Relaxed crystal structures

IrBi3 (Im-3), relaxed in r2SCAN:
{"group": "Im-3", "cell": {"a": 9.728}, "sites": [["Ir", "8c", 0.25, 0.25, 0.25], ["Bi", "24g", 0, 0.1566, 0.3365]]}

IrBi3 (Pnma), relaxed in r2SCAN:
{"group": "Pnma", "cell": {"a": 8.982, "b": 4.099, "c": 12.568}, "sites": [["Ir", "4c", 0.1029, 0.25, 0.5307], ["Bi", "4c", 0.3167, 0.25, 0.8945], ["Bi", "4c", 0.4007, 0.25, 0.5911], ["Bi", "4c", 0.3569, 0.25, 0.1776]]}

Ba3Ir (P63/mcm), relaxed in r2SCAN:
{"group": "P6_3/mcm", "cell": {"a": 7.876, "c": 7.642}, "sites": [["Ba", "6g", 0.2992, 0, 0.25], ["Ir", "2b", 0, 0, 0]]}

Ba3Ir (Pnma), relaxed in r2SCAN:
{"group": "Pnma", "cell": {"a": 8.124, "b": 11.174, "c": 7.375}, "sites": [["Ba", "4c", 0.0702, 0.25, 0.1744], ["Ba", "8d", 0.162, 0.0816, 0.6887], ["Ir", "4c", 0.3939, 0.25, 0.9556]]}

Ru3Ir (P63/mmc), relaxed in r2SCAN:
{"group": "P6_3/mmc", "cell": {"a": 5.425, "c": 4.284}, "sites": [["Ru", "6h", 0.8341, 0.6682, 0.25], ["Ir", "2c", "1/3", "2/3", 0.25]]}

Mg3Ir (P63/mmc), relaxed in r2SCAN:
{"group": "P6_3/mmc", "cell": {"a": 4.544, "c": 8.196}, "sites": [["Ir", "2c", "1/3", "2/3", 0.25], ["Mg", "2b", 0, 0, 0.25], ["Mg", "4f", "1/3", "2/3", 0.5779]]}

IrAl3 (P63/mmc), relaxed in PBEsol:
{"group": "P6_3/mmc", "cell": {"a": 4.268, "c": 7.734}, "sites": [["Ir", "2c", "1/3", "2/3", 0.25], ["Al", "2b", 0, 0, 0.25], ["Al", "4f", "1/3", "2/3", 0.5791]]}
